Relaxed point defects in AlLiMg4CuAgIn2S10 (P1)

Each is one defect in a periodic cell, named by the atoms that it adds and removes. Nearby atoms may have rearranged, and its site needn't be the most stable one. Unless it was free, the lattice is the bulk crystal's, which may come from another functional.

In in place of one S atom (Ag3Al3Cu3In7Li3Mg12S29, charge +1), loosely relaxed in r2SCAN:
60
Lattice="2.1415 -10.2971 -0.0336 -9.2095 -5.1063 0.0329 -2.5548 -5.0441 -12.5534" pbc="T T T"
Al -7.16 -15.308 -12.476
Al -4.799 -10.153 -12.481
Al -11.611 -10.135 -12.435
S -6.133 -17.257 -11.894
S -3.816 -12.107 -11.902
S -10.47 -11.971 -11.759
Mg -1.48 -11.617 -11.333
Mg -8.042 -11.552 -11.25
Mg -5.87 -6.592 -11.242
S -7.063 -13.778 -10.769
S -0.29 -13.755 -10.816
S -4.693 -8.695 -10.79
Cu -7.575 -17.791 -10.207
Cu -2.518 -8.073 -10.204
Cu -4.88 -13.195 -10.092
S -3.895 -15.234 -9.523
S -1.527 -10.039 -9.499
In -6.224 -10.233 -9.263
In -1.569 -14.822 -8.839
In -8.436 -14.627 -8.784
In -9.053 -9.527 -8.434
S -2.804 -6.744 -8.354
S -7.331 -16.753 -8.223
S -4.79 -11.926 -8.192
Mg -4.989 -16.377 -7.649
Mg -2.602 -11.185 -7.601
S -6.402 -8.398 -7.259
S -1.382 -13.224 -6.987
S -8.45 -13.028 -6.897
Li -4.089 -7.933 -6.597
Mg -1.344 -6.612 -6.494
Li -8.345 -17.869 -6.253
Li -5.979 -12.821 -6.324
S -4.759 -14.907 -5.694
S -2.441 -9.619 -5.69
S -9.448 -9.709 -5.495
Mg -7.069 -9.3 -5.084
Mg -4.577 -4.109 -5.094
Mg -0.079 -9.268 -5.032
S -3.345 -6.2 -4.681
S -5.878 -11.288 -4.47
S 1.011 -11.287 -4.452
In -3.611 -10.781 -3.82
In -8.048 -5.652 -3.754
In -1.252 -5.601 -3.491
S -2.461 -12.889 -3.198
S -6.94 -7.766 -3.148
S -0.139 -7.758 -3.087
Ag -4.508 -7.165 -2.623
Ag -6.953 -12.248 -2.418
Ag -0.147 -12.216 -2.434
S -5.841 -14.481 -1.703
S -3.479 -9.372 -1.695
S -1.078 -4.087 -1.586
Mg -5.664 -3.502 -1.196
Mg -1.163 -8.731 -1.125
Mg -7.913 -8.558 -1.07
S -4.36 -5.502 -0.625
S -6.754 -10.618 -0.458
S 0.14 -10.683 -0.435

In in place of one S atom (Ag3Al3Cu3In7Li3Mg12S29, charge +3), loosely relaxed in r2SCAN:
60
Lattice="2.1415 -10.2971 -0.0336 -9.2095 -5.1063 0.0329 -2.5548 -5.0441 -12.5534" pbc="T T T"
Al -9.601 -20.396 -12.472
Al -4.895 -10.154 -12.511
Al -7.256 -15.288 -12.396
S -6.237 -17.22 -11.835
S -10.648 -11.977 -11.804
S -3.87 -12.026 -11.77
Mg -3.893 -16.688 -11.321
Mg -1.454 -11.707 -11.205
Mg -8.309 -11.599 -11.186
S -4.705 -8.514 -10.889
S -0.241 -13.805 -10.772
S -7.153 -13.73 -10.715
Cu -2.509 -8.04 -10.135
Cu -7.268 -18.324 -10.015
Cu -5.003 -13.106 -9.974
S -3.962 -15.141 -9.449
S -1.528 -10.016 -9.44
S -8.349 -10.021 -9.309
In -5.903 -9.546 -9.055
In -1.59 -14.819 -8.853
In -8.355 -14.796 -8.755
S -2.742 -6.692 -8.282
S -7.267 -16.895 -8.221
S -5.035 -11.669 -8.113
Mg -4.992 -16.394 -7.596
Mg -9.773 -11.18 -7.601
Mg -2.656 -11.154 -7.548
S -1.458 -13.204 -6.999
S -8.292 -13.056 -6.873
S -6.048 -8.232 -6.877
Mg -6.987 -10.698 -6.571
Li -8.344 -17.916 -6.347
Li -5.913 -13.208 -6.325
Li -3.699 -7.673 -6.298
S -4.719 -15.007 -5.594
S -9.191 -9.701 -5.602
S -2.462 -9.644 -5.632
Mg -2.451 -14.294 -5.061
Mg -0.132 -9.235 -4.996
S 0.952 -11.332 -4.493
S -3.529 -6.09 -4.491
S -6.043 -10.905 -4.285
In -7.037 -8.511 -4.34
In -1.249 -5.713 -3.766
In -3.613 -10.672 -3.741
In -8.107 -5.801 -3.735
S -2.611 -12.814 -3.13
S -0.163 -7.771 -3.047
Ag -0.243 -12.183 -2.462
Ag -6.974 -12.363 -2.394
Ag -4.238 -6.987 -2.336
S -5.888 -14.581 -1.74
S -1.243 -4.17 -1.727
S -3.604 -9.292 -1.615
Mg -3.632 -13.745 -1.154
Mg -1.268 -8.617 -1.06
Mg -8.365 -8.87 -0.558
S 0.022 -10.608 -0.485
S -6.836 -10.685 -0.437
S -4.51 -5.43 -0.397

In in place of one S atom (Ag3Al3Cu3In7Li3Mg12S29, charge -1), loosely relaxed in r2SCAN:
60
Lattice="2.1415 -10.2971 -0.0336 -9.2095 -5.1063 0.0329 -2.5548 -5.0441 -12.5534" pbc="T T T"
Al -7.198 -15.327 -12.486
Al -4.647 -10.051 -12.522
Al -11.711 -10.117 -12.407
S -6.228 -17.27 -11.859
S -3.786 -12.06 -11.919
S -10.736 -12.035 -11.731
Mg -3.85 -16.823 -11.349
Mg -8.344 -11.639 -11.334
Mg -1.429 -11.631 -11.332
S -7.123 -13.776 -10.785
S -0.322 -13.784 -10.757
S -4.632 -8.563 -10.798
Cu -4.913 -13.213 -10.165
Cu -7.314 -18.377 -10.1
Cu -2.523 -8.039 -9.974
S -3.94 -15.232 -9.517
S -8.437 -10.089 -9.47
S -1.516 -10.074 -9.466
In -6.003 -9.766 -9.059
In -1.595 -14.854 -8.825
In -8.349 -14.848 -8.8
S -7.306 -16.974 -8.281
S -4.922 -11.826 -8.334
S -2.653 -6.651 -8.17
Mg -5.05 -16.388 -7.614
Mg -9.596 -11.198 -7.6
Mg -2.695 -11.193 -7.6
S -5.986 -8.184 -7.209
S -8.338 -13.194 -6.979
S -1.568 -13.267 -6.947
Li -5.963 -12.969 -6.414
Li 0.764 -12.805 -6.379
Li -3.796 -7.602 -6.235
S -9.458 -9.707 -5.655
S -2.601 -9.647 -5.698
S -4.953 -15 -5.648
Mg -7.032 -9.582 -5.529
Mg -2.697 -14.402 -5.062
Mg -0.258 -9.188 -5.119
S 0.717 -11.268 -4.585
S -5.964 -11.496 -4.519
S -3.761 -6.134 -4.237
In -3.734 -10.787 -3.823
In -8.305 -6.106 -3.7
In -1.417 -5.624 -3.737
In -6.047 -7.884 -3.639
S -0.231 -7.711 -3.171
S -2.59 -12.876 -3.149
Ag -2.316 -2.021 -2.453
Ag -7.043 -12.329 -2.375
S -5.954 -14.512 -1.658
S -0.962 -4.127 -1.732
S -3.393 -9.474 -1.647
Ag -4.943 -7.261 -1.414
Mg -3.674 -13.791 -1.201
Mg -1.143 -8.679 -1.169
Mg -7.639 -8.301 -1.173
S 0.055 -10.674 -0.49
S -6.797 -10.59 -0.496
S -4.298 -5.22 -0.263

In in place of one S atom (Ag3Al3Cu3In7Li3Mg12S29, charge -3), loosely relaxed in r2SCAN:
60
Lattice="2.1415 -10.2971 -0.0336 -9.2095 -5.1063 0.0329 -2.5548 -5.0441 -12.5534" pbc="T T T"
Al -0.458 -15.339 -12.516
Al -4.965 -10.16 -12.292
S -6.201 -17.147 -12.047
S -10.799 -12.08 -11.909
S -3.881 -12.106 -11.807
Mg -1.541 -11.575 -11.32
Mg -5.99 -6.615 -11.197
Mg -8.508 -11.815 -10.982
S -6.999 -13.791 -10.859
S -0.439 -13.735 -10.869
S -4.751 -8.654 -10.641
Cu -7.523 -17.964 -10.367
Cu -2.563 -8.087 -10.146
Cu -4.852 -13.243 -9.999
S -1.474 -10.04 -9.451
S -3.851 -15.278 -9.431
In -8.603 -9.651 -9.33
In -8.299 -14.589 -8.798
In -3.605 -4.605 -8.78
In -5.987 -9.793 -8.544
S -7.233 -16.74 -8.43
S -2.724 -6.799 -8.252
S -4.723 -11.923 -8.124
Mg -9.571 -11.727 -7.793
Mg -2.531 -11.225 -7.567
Mg -7.085 -6.162 -7.513
S -1.37 -13.281 -6.97
S -9.141 -9.626 -6.704
Li -8.241 -17.919 -6.568
S -8.262 -13.386 -6.634
S -5.81 -8.034 -6.636
Li -5.932 -12.804 -6.256
Li -3.558 -7.571 -6.09
S -4.805 -14.874 -5.626
S -2.468 -9.758 -5.613
Mg -7.298 -9.256 -5.09
Mg -4.582 -4.128 -5.019
Mg -0.178 -9.424 -4.853
S 0.969 -11.517 -4.494
S -6.029 -11.255 -4.427
S -3.24 -5.964 -4.39
In -0.721 -5.346 -3.91
In -3.757 -10.791 -3.792
In -8.138 -5.685 -3.746
S -2.629 -12.902 -3.12
S -6.977 -7.731 -3.073
S -0.231 -7.889 -3.037
Ag -4.586 -6.802 -2.48
Ag -7.122 -12.276 -2.384
Ag -2.348 -2.072 -2.381
S -3.639 -9.24 -1.786
S -5.965 -14.506 -1.688
S -1.347 -4.21 -1.451
Mg -8.246 -8.643 -1.207
Mg -1.319 -8.667 -1.109
Mg -5.771 -3.605 -1.101
S -0.063 -10.687 -0.451
S -6.862 -10.563 -0.472
S -4.589 -5.537 -0.217
Al -4.684 -10.196 -0.022

In in place of one S atom (Ag3Al3Cu3In7Li3Mg12S29, charge +2, atomic moments summing to 0.6 μB), loosely relaxed in r2SCAN:
60
Lattice="2.1415 -10.2971 -0.0336 -9.2095 -5.1063 0.0329 -2.5548 -5.0441 -12.5534" pbc="T T T"
Al -7.281 -15.26 -12.435
Al -0.412 -15.235 -12.436
S -6.277 -17.196 -11.844
S -10.711 -11.982 -11.826
S -3.894 -12.037 -11.777
Mg -3.929 -16.689 -11.28
Mg -8.352 -11.608 -11.253
Mg -1.497 -11.566 -11.288
S -4.741 -8.532 -10.924
S -7.164 -13.723 -10.731
S -0.321 -13.709 -10.74
Cu -2.547 -8.037 -10.127
Cu -7.319 -18.302 -10.027
Cu -5.014 -13.14 -9.964
S -4.006 -15.18 -9.372
S -8.387 -10.01 -9.402
S -1.54 -9.999 -9.42
In -5.935 -9.599 -9.093
In -1.627 -14.783 -8.825
In -8.36 -14.775 -8.746
S -2.705 -6.634 -8.325
S -7.302 -16.896 -8.215
S -5.05 -11.701 -8.105
Mg -2.673 -11.162 -7.555
Mg -9.741 -11.117 -7.597
Mg -5.043 -16.433 -7.485
S -1.521 -13.219 -6.933
S -8.278 -13.038 -6.881
S -6.002 -8.272 -6.931
Mg -6.942 -10.676 -6.489
Li -3.651 -7.679 -6.387
Li -1.287 -2.536 -6.311
Li -5.896 -13.226 -6.084
S -9.131 -9.689 -5.633
S -2.457 -9.659 -5.634
S -4.814 -15.169 -5.405
Mg -0.122 -9.213 -5.013
Mg -4.684 -4.083 -5
S -3.485 -6.116 -4.557
S 0.896 -11.317 -4.502
S -5.904 -11.168 -4.333
In -6.4 -8.481 -4.181
In -3.514 -10.8 -3.755
In -1.207 -5.674 -3.842
In -8.225 -5.977 -3.442
S -2.529 -12.913 -3.079
S -0.177 -7.75 -3.067
Ag -4.391 -7.107 -2.5
Ag -0.168 -12.174 -2.407
Ag -7.035 -12.256 -2.318
S -1.231 -4.195 -1.768
S -3.573 -9.333 -1.655
S -5.96 -14.451 -1.633
Mg -3.655 -13.776 -1.125
Mg -1.257 -8.606 -1.079
Mg -8.227 -8.514 -1.083
S -6.885 -10.475 -0.489
S -4.504 -5.5 -0.494
S -0.002 -10.591 -0.43
Al -2.335 -5.119 0

In in place of one S atom (Ag3Al3Cu3In7Li3Mg12S29, charge -2, atomic moments summing to 0.4 μB), loosely relaxed in r2SCAN:
60
Lattice="2.1415 -10.2971 -0.0336 -9.2095 -5.1063 0.0329 -2.5548 -5.0441 -12.5534" pbc="T T T"
Al -7.25 -15.241 -12.525
Al -2.591 -5.056 -12.499
Al -4.938 -10.152 -12.308
S -6.2 -17.16 -11.983
S -10.782 -12.091 -11.916
S -3.908 -12.122 -11.821
Mg -1.567 -11.609 -11.334
Mg -5.961 -6.587 -11.202
Mg -8.493 -11.726 -11.144
S -0.427 -13.766 -10.856
S -7.094 -13.764 -10.78
S -4.711 -8.634 -10.659
Cu -7.557 -18.009 -10.351
Cu -2.512 -8.095 -10.147
Cu -4.899 -13.211 -9.991
S -1.475 -10.068 -9.458
S -3.893 -15.249 -9.429
In -8.569 -9.739 -9.258
In -8.292 -14.839 -8.82
In -3.65 -4.598 -8.767
In -5.982 -9.631 -8.569
S -7.163 -16.914 -8.372
S -2.808 -6.823 -8.26
S -4.794 -11.818 -8.172
Mg -9.735 -11.732 -7.65
Mg -2.587 -11.213 -7.557
Mg -7.038 -6.135 -7.464
S -1.398 -13.261 -6.973
S -8.267 -13.422 -6.815
S -9.119 -9.663 -6.695
S -5.806 -8.021 -6.589
Li -10.41 -7.686 -6.46
Li -5.944 -12.763 -6.295
Li -3.566 -7.574 -6.05
S -4.81 -14.827 -5.618
S -2.467 -9.74 -5.613
Mg -7.296 -9.264 -5.047
Mg -4.581 -4.111 -5
Mg -0.153 -9.407 -4.924
S 0.985 -11.492 -4.509
S -6.023 -11.259 -4.424
S -3.206 -5.939 -4.399
In -0.709 -5.334 -3.882
In -3.754 -10.77 -3.779
In -8.119 -5.679 -3.743
S -2.604 -12.868 -3.114
S -0.213 -7.88 -3.095
S -6.958 -7.722 -3.061
Ag -4.558 -6.837 -2.532
Ag -7.115 -12.279 -2.382
Ag -2.322 -2.061 -2.393
S -5.947 -14.502 -1.679
S -3.636 -9.248 -1.73
S -1.322 -4.203 -1.464
Mg -8.22 -8.662 -1.214
Mg -1.297 -8.652 -1.156
Mg -5.758 -3.564 -1.118
S -0.054 -10.669 -0.464
S -6.857 -10.586 -0.454
S -4.552 -5.512 -0.283

In in place of one Li atom (Ag3Al3Cu3In7Li2Mg12S30, charge +2), relaxed in r2SCAN:
60
Lattice="2.1415 -10.2971 -0.0336 -9.2095 -5.1063 0.0329 -2.5548 -5.0441 -12.5534" pbc="T T T"
Al -7.218 -15.34 -12.476
Al -11.706 -10.192 -12.455
Al -4.871 -10.204 -12.464
S -6.189 -17.259 -11.863
S -10.681 -12.105 -11.851
S -3.84 -12.13 -11.901
Mg -3.815 -16.848 -11.319
Mg -8.313 -11.676 -11.299
Mg -1.485 -11.718 -11.33
S -7.092 -13.802 -10.77
S -0.251 -13.833 -10.821
S -4.75 -8.667 -10.773
Cu -7.26 -18.427 -10.152
Cu -4.904 -13.215 -10.127
Cu -2.555 -8.109 -10.117
S -3.87 -15.214 -9.5
S -8.36 -10.082 -9.457
S -1.53 -10.115 -9.498
In -8.405 -14.775 -8.859
In -3.625 -4.687 -8.906
In -5.981 -9.75 -8.822
S -7.222 -16.947 -8.34
S -4.888 -11.853 -8.282
S -2.53 -6.737 -8.267
Mg -4.91 -16.347 -7.604
Mg -9.488 -11.244 -7.636
Mg -2.692 -11.153 -7.613
S -1.482 -13.287 -7.01
S -5.953 -8.113 -6.973
S -8.29 -13.247 -6.944
In -8.331 -17.888 -6.331
Li -5.98 -12.768 -6.348
Li -3.641 -7.68 -6.342
S -4.888 -14.843 -5.686
S -2.523 -9.731 -5.655
S -9.357 -9.721 -5.625
Mg -6.96 -9.198 -5.054
Mg -0.247 -9.169 -5.105
Mg -4.734 -4.094 -4.996
S -5.975 -11.285 -4.478
S -3.615 -6.142 -4.498
S 0.894 -11.253 -4.42
In -3.715 -10.797 -3.774
In -1.4 -5.706 -3.688
In -8.069 -5.62 -3.715
S -2.57 -12.889 -3.134
S -7.058 -7.754 -3.105
S -0.178 -7.755 -3.137
Ag -7.017 -12.231 -2.405
Ag -4.669 -7.134 -2.429
Ag -2.382 -2.032 -2.334
S -5.929 -14.477 -1.698
S -3.575 -9.362 -1.69
S -1.208 -4.218 -1.68
Mg -1.255 -8.699 -1.176
Mg -8.086 -8.681 -1.12
Mg -5.737 -3.529 -1.12
S 0.041 -10.664 -0.495
S -4.462 -5.511 -0.474
S -6.815 -10.649 -0.441

In in place of one Ag atom (Ag2Al3Cu3In7Li3Mg12S30, charge +2), relaxed in r2SCAN:
60
Lattice="2.1415 -10.2971 -0.0336 -9.2095 -5.1063 0.0329 -2.5548 -5.0441 -12.5534" pbc="T T T"
Al -4.804 -10.215 -12.471
Al -7.27 -15.31 -12.421
Al -2.524 -5.065 -12.446
S -6.184 -17.212 -11.907
S -3.838 -12.144 -11.885
S -10.709 -12.1 -11.836
Mg -3.819 -16.83 -11.274
Mg -1.463 -11.71 -11.286
Mg -8.378 -11.703 -11.188
S -7.113 -13.781 -10.758
S -0.255 -13.824 -10.803
S -4.794 -8.69 -10.794
Cu -7.274 -18.34 -10.126
Cu -4.91 -13.231 -10.089
Cu -2.586 -8.107 -10.093
S -3.873 -15.217 -9.481
S -1.527 -10.089 -9.494
S -8.366 -10.031 -9.465
In -8.373 -14.868 -8.783
In -5.993 -9.754 -8.785
In -3.646 -4.595 -8.805
S -7.251 -16.959 -8.296
S -4.887 -11.842 -8.269
S -2.545 -6.696 -8.274
Mg -5.014 -16.348 -7.624
Mg -9.503 -11.191 -7.59
Mg -2.636 -11.237 -7.627
S -1.431 -13.272 -6.978
S -8.309 -13.224 -6.955
S -5.958 -8.092 -6.957
Li -8.335 -17.91 -6.372
Li -5.998 -12.789 -6.356
Li -3.648 -7.705 -6.407
S -4.839 -14.844 -5.677
S -2.5 -9.713 -5.691
S -9.382 -9.681 -5.624
Mg -2.551 -14.319 -5.108
Mg -0.17 -9.27 -5.124
Mg -7.039 -9.24 -5.118
S -5.99 -11.283 -4.452
S 0.925 -11.33 -4.503
S -3.575 -6.157 -4.419
In -3.688 -10.873 -3.911
In -6.067 -15.816 -3.816
In -1.195 -5.691 -3.757
S -2.543 -12.896 -3.122
S -0.192 -7.823 -3.14
S -7.007 -7.699 -3.081
Ag -0.171 -12.259 -2.462
In -4.66 -7.149 -2.456
Ag -7.037 -12.29 -2.406
S -5.929 -14.506 -1.673
S -3.59 -9.331 -1.727
S -1.222 -4.218 -1.711
Mg -3.654 -13.762 -1.172
Mg -8.127 -8.682 -1.073
Mg -1.183 -8.714 -1.142
S 0.029 -10.701 -0.48
S -6.834 -10.648 -0.469
S -4.488 -5.561 -0.502

In in place of one Ag atom (Ag2Al3Cu3In7Li3Mg12S30, charge +1, atomic moments summing to 0.7 μB), loosely relaxed in r2SCAN:
60
Lattice="2.1415 -10.2971 -0.0336 -9.2095 -5.1063 0.0329 -2.5548 -5.0441 -12.5534" pbc="T T T"
Al -7.22 -15.349 -12.435
Al -11.702 -10.177 -12.43
Al -4.828 -10.177 -12.437
S -10.664 -12.1 -11.857
S -3.835 -12.123 -11.888
S -6.194 -17.263 -11.845
Mg -3.818 -16.841 -11.284
Mg -1.457 -11.706 -11.304
Mg -8.331 -11.677 -11.206
S -7.105 -13.793 -10.772
S -0.254 -13.829 -10.809
S -4.732 -8.657 -10.747
Cu -7.284 -18.37 -10.081
Cu -4.908 -13.228 -10.1
Cu -2.533 -8.095 -10.106
S -3.875 -15.221 -9.484
S -1.507 -10.091 -9.498
S -8.373 -10.054 -9.422
In -8.354 -14.867 -8.789
In -5.995 -9.733 -8.792
In -3.645 -4.596 -8.811
S -7.252 -16.963 -8.269
S -4.897 -11.833 -8.278
S -2.539 -6.694 -8.287
Mg -5.01 -16.348 -7.614
Mg -9.513 -11.2 -7.568
Mg -2.65 -11.214 -7.631
S -8.31 -13.229 -6.952
S -1.449 -13.249 -7.008
S -5.951 -8.088 -6.954
Li -8.353 -17.909 -6.35
Li -5.996 -12.785 -6.351
Li -3.639 -7.691 -6.406
S -4.866 -14.846 -5.676
S -2.532 -9.718 -5.681
S -9.384 -9.681 -5.645
Mg -2.554 -14.342 -5.141
Mg -7.055 -9.246 -5.125
Mg -0.215 -9.228 -5.114
S -5.969 -11.279 -4.459
S 0.853 -11.29 -4.513
S -3.566 -6.124 -4.516
In -3.671 -10.879 -3.852
In -6.104 -15.869 -3.83
In -1.256 -5.654 -3.774
S -7.162 -7.746 -3.162
S -2.546 -12.948 -3.145
S -0.209 -7.774 -3.137
Ag -0.184 -12.279 -2.458
In -4.692 -7.148 -2.463
Ag -7.035 -12.282 -2.413
S -5.919 -14.511 -1.698
S -3.493 -9.473 -1.685
S -1.223 -4.222 -1.688
Mg -3.634 -13.769 -1.157
Mg -8.118 -8.681 -1.113
Mg -1.18 -8.718 -1.143
S 0.055 -10.703 -0.475
S -6.808 -10.643 -0.468
S -4.466 -5.441 -0.386

In in place of one Cu atom (Ag3Al3Cu2In7Li3Mg12S30, charge +2), relaxed in r2SCAN:
60
Lattice="2.1415 -10.2971 -0.0336 -9.2095 -5.1063 0.0329 -2.5548 -5.0441 -12.5534" pbc="T T T"
Al -7.259 -15.264 -12.519
Al -4.868 -10.213 -12.496
S -6.134 -17.236 -11.986
S -10.692 -12.119 -11.861
S -3.874 -12.148 -11.9
Mg -8.322 -11.747 -11.36
Mg -1.555 -11.647 -11.352
Mg -5.852 -6.535 -11.28
S -0.39 -13.86 -10.828
S -7.096 -13.817 -10.76
S -4.751 -8.682 -10.783
In -7.264 -18.378 -10.057
Cu -4.9 -13.228 -10.107
Cu -2.564 -8.114 -10.127
S -3.902 -15.244 -9.501
S -1.56 -10.114 -9.488
S -8.302 -10.207 -9.401
In -8.451 -14.751 -8.833
In -5.848 -9.717 -8.752
In -3.723 -4.672 -8.681
S -4.887 -11.867 -8.275
S -2.544 -6.737 -8.293
S -7.276 -16.865 -8.141
Mg -2.652 -11.235 -7.569
Mg -4.926 -16.305 -7.543
Mg -9.56 -11.247 -7.451
S -1.441 -13.267 -6.981
S -8.288 -13.244 -6.938
S -5.967 -8.091 -6.945
Li -5.977 -12.777 -6.316
Li -3.638 -7.659 -6.315
Li -1.326 -2.569 -6.212
S -4.851 -14.813 -5.651
S -2.511 -9.702 -5.685
S -9.369 -9.682 -5.621
Mg -0.203 -9.24 -5.071
Mg -7.049 -9.211 -5.034
Mg -4.672 -4.061 -5.027
S -5.962 -11.265 -4.475
S 0.908 -11.28 -4.501
S -3.607 -6.131 -4.473
In -3.695 -10.786 -3.827
In -1.343 -5.673 -3.785
In -8.169 -5.646 -3.777
S -2.513 -12.844 -3.155
S -7.041 -7.724 -3.104
S -0.19 -7.749 -3.147
Ag -7.036 -12.253 -2.446
Ag -4.67 -7.123 -2.433
Ag -2.271 -2.009 -2.435
S -5.92 -14.481 -1.712
S -3.568 -9.363 -1.702
S -1.218 -4.233 -1.691
Mg -5.723 -3.592 -1.275
Mg -8.11 -8.677 -1.178
Mg -1.249 -8.684 -1.213
S -6.829 -10.656 -0.46
S 0.044 -10.656 -0.517
S -4.474 -5.506 -0.455
Al -9.148 -5.184 0.023

In in place of one Cu atom (Ag3Al3Cu2In7Li3Mg12S30, charge +1, atomic moments summing to 0.7 μB), loosely relaxed in r2SCAN:
60
Lattice="2.1415 -10.2971 -0.0336 -9.2095 -5.1063 0.0329 -2.5548 -5.0441 -12.5534" pbc="T T T"
Al -4.9 -10.204 -12.473
Al -2.555 -5.085 -12.541
S -6.041 -17.106 -12.11
S -10.711 -12.08 -11.858
S -3.894 -12.136 -11.897
Mg -1.561 -11.631 -11.353
Mg -8.33 -11.733 -11.314
Mg -5.86 -6.532 -11.288
S -0.551 -13.854 -10.853
S -7.093 -13.806 -10.779
S -4.768 -8.693 -10.749
Cu -4.898 -13.249 -10.1
In -9.355 -8.164 -10.094
Cu -2.569 -8.1 -10.125
S -3.925 -15.277 -9.478
S -1.512 -10.082 -9.493
S -8.215 -10.391 -9.288
In -8.382 -14.777 -8.814
In -5.853 -9.79 -8.723
In -3.729 -4.653 -8.736
S -2.546 -6.716 -8.29
S -4.793 -11.901 -8.249
S -7.267 -16.881 -8.139
Mg -2.575 -11.232 -7.583
Mg -4.964 -16.341 -7.537
Mg -9.55 -11.283 -7.423
S -1.413 -13.286 -6.993
S -8.284 -13.274 -6.891
S -5.955 -8.113 -6.945
Li -5.965 -12.789 -6.327
Li -3.638 -7.659 -6.337
Li -1.298 -2.555 -6.24
S -2.496 -9.694 -5.692
S -4.849 -14.831 -5.646
S -9.372 -9.687 -5.605
Mg -4.669 -4.064 -5.062
Mg -0.192 -9.263 -5.045
Mg -7.051 -9.211 -5.04
S -5.959 -11.265 -4.483
S 0.902 -11.309 -4.477
S -3.598 -6.128 -4.492
In -6.041 -15.922 -3.793
In -3.692 -10.764 -3.831
In -1.339 -5.679 -3.771
S -2.549 -12.856 -3.197
S -0.186 -7.754 -3.128
S -7.066 -7.718 -3.106
Ag -2.315 -2.075 -2.451
Ag -7.025 -12.232 -2.432
Ag -4.719 -7.023 -2.44
S -3.599 -9.257 -1.771
S -5.933 -14.469 -1.69
S -1.221 -4.25 -1.671
Mg -3.598 -13.82 -1.281
Mg -8.116 -8.655 -1.156
Mg -1.265 -8.698 -1.196
S 0.012 -10.701 -0.572
S -6.816 -10.622 -0.456
S -4.511 -5.465 -0.434
Al -4.663 -10.185 -0.008

In in place of one Mg atom (Ag3Al3Cu3In7Li3Mg11S30, charge +1), loosely relaxed in r2SCAN:
60
Lattice="2.1415 -10.2971 -0.0336 -9.2095 -5.1063 0.0329 -2.5548 -5.0441 -12.5534" pbc="T T T"
Al -7.219 -15.337 -12.483
Al -4.861 -10.206 -12.482
Al -11.714 -10.177 -12.443
S -6.193 -17.264 -11.882
S -10.691 -12.102 -11.857
S -3.838 -12.134 -11.887
Mg -3.823 -16.874 -11.347
Mg -8.328 -11.682 -11.281
Mg -1.472 -11.709 -11.319
S -7.106 -13.807 -10.77
S -0.256 -13.83 -10.803
S -4.75 -8.674 -10.77
Cu -7.265 -18.389 -10.121
Cu -4.918 -13.217 -10.115
Cu -2.55 -8.105 -10.115
S -3.869 -15.231 -9.506
S -1.524 -10.107 -9.493
S -8.383 -10.076 -9.446
In -6.005 -9.773 -8.854
In -8.389 -14.818 -8.827
In -3.592 -4.597 -8.792
S -7.275 -16.973 -8.289
S -4.889 -11.845 -8.275
S -2.541 -6.715 -8.282
In -5.009 -16.362 -7.598
Mg -9.505 -11.206 -7.556
Mg -2.65 -11.207 -7.599
S -1.457 -13.257 -7
S -8.299 -13.244 -6.951
S -5.942 -8.13 -6.952
Li -6.004 -12.758 -6.35
Li -3.6 -7.643 -6.325
Li -1.296 -2.54 -6.301
S -4.872 -14.837 -5.654
S -2.517 -9.71 -5.67
S -9.376 -9.688 -5.639
Mg -0.2 -9.231 -5.085
Mg -7.073 -9.237 -5.022
Mg -4.645 -4.058 -5.048
S -5.953 -11.278 -4.474
S 0.888 -11.296 -4.51
S -3.611 -6.135 -4.472
In -3.685 -10.79 -3.791
In -1.337 -5.67 -3.788
In -8.215 -5.661 -3.709
S -2.563 -12.889 -3.142
S -0.2 -7.756 -3.142
S -7.043 -7.733 -3.107
Ag -7.038 -12.253 -2.426
Ag -4.663 -7.126 -2.414
Ag -2.325 -1.995 -2.419
S -5.928 -14.489 -1.692
S -3.567 -9.362 -1.692
S -1.214 -4.228 -1.695
Mg -1.246 -8.693 -1.184
Mg -8.098 -8.675 -1.142
Mg -5.74 -3.536 -1.145
S 0.034 -10.667 -0.484
S -6.817 -10.647 -0.455
S -4.465 -5.51 -0.449

In in place of one Mg atom (Ag3Al3Cu3In7Li3Mg11S30, charge -1), relaxed in r2SCAN:
60
Lattice="2.1415 -10.2971 -0.0336 -9.2095 -5.1063 0.0329 -2.5548 -5.0441 -12.5534" pbc="T T T"
Al -9.448 -20.327 -12.505
Al -7.435 -15.274 -12.506
Al -4.82 -10.231 -12.389
S -6.847 -17.265 -11.851
S -3.811 -12.182 -11.889
S -10.673 -12.011 -11.836
In -6.073 -6.916 -11.834
Mg -1.43 -11.708 -11.346
Mg -8.317 -11.648 -11.234
S -7.141 -13.779 -10.782
S -0.298 -13.839 -10.723
S -4.489 -8.897 -10.591
Cu -4.854 -13.334 -10.11
Cu -2.369 -8.103 -10.04
Cu -9.469 -8.127 -9.876
S -3.91 -15.402 -9.651
S -1.411 -10.153 -9.469
S -8.317 -10.063 -9.396
In -3.744 -4.698 -8.863
In -8.272 -14.887 -8.784
In -5.918 -9.814 -8.745
S -4.86 -11.957 -8.254
S -7.216 -16.974 -8.163
S -2.505 -6.706 -8.234
Mg -4.936 -16.396 -7.657
Mg -2.613 -11.28 -7.625
Mg -9.484 -11.168 -7.539
S -1.461 -13.344 -7.03
S -8.295 -13.226 -6.95
S -5.91 -8.137 -6.927
Li -5.983 -12.81 -6.316
Li 0.824 -12.818 -6.342
Li -3.606 -7.665 -6.315
S -4.845 -14.864 -5.721
S -2.508 -9.748 -5.693
S -9.372 -9.655 -5.608
Mg -0.196 -9.226 -5.105
Mg -4.69 -4.075 -5.069
Mg -7.051 -9.18 -5.032
S -5.983 -11.258 -4.472
S 0.915 -11.265 -4.506
S -3.618 -6.135 -4.442
In -6.022 -15.867 -3.804
In -3.709 -10.793 -3.804
In -1.349 -5.624 -3.773
S -2.554 -12.871 -3.176
S -0.22 -7.721 -3.181
S -7.058 -7.678 -3.104
Ag -7.03 -12.296 -2.4
Ag -0.202 -12.213 -2.442
Ag -4.672 -7.098 -2.355
S -5.745 -14.434 -1.733
S -3.605 -9.385 -1.68
S -1.29 -4.195 -1.668
Mg -1.271 -8.655 -1.219
Mg -8.229 -8.509 -1.166
Mg -3.45 -13.677 -1.061
S 0.25 -10.424 -0.675
S -7.027 -10.501 -0.559
S -4.437 -5.486 -0.388
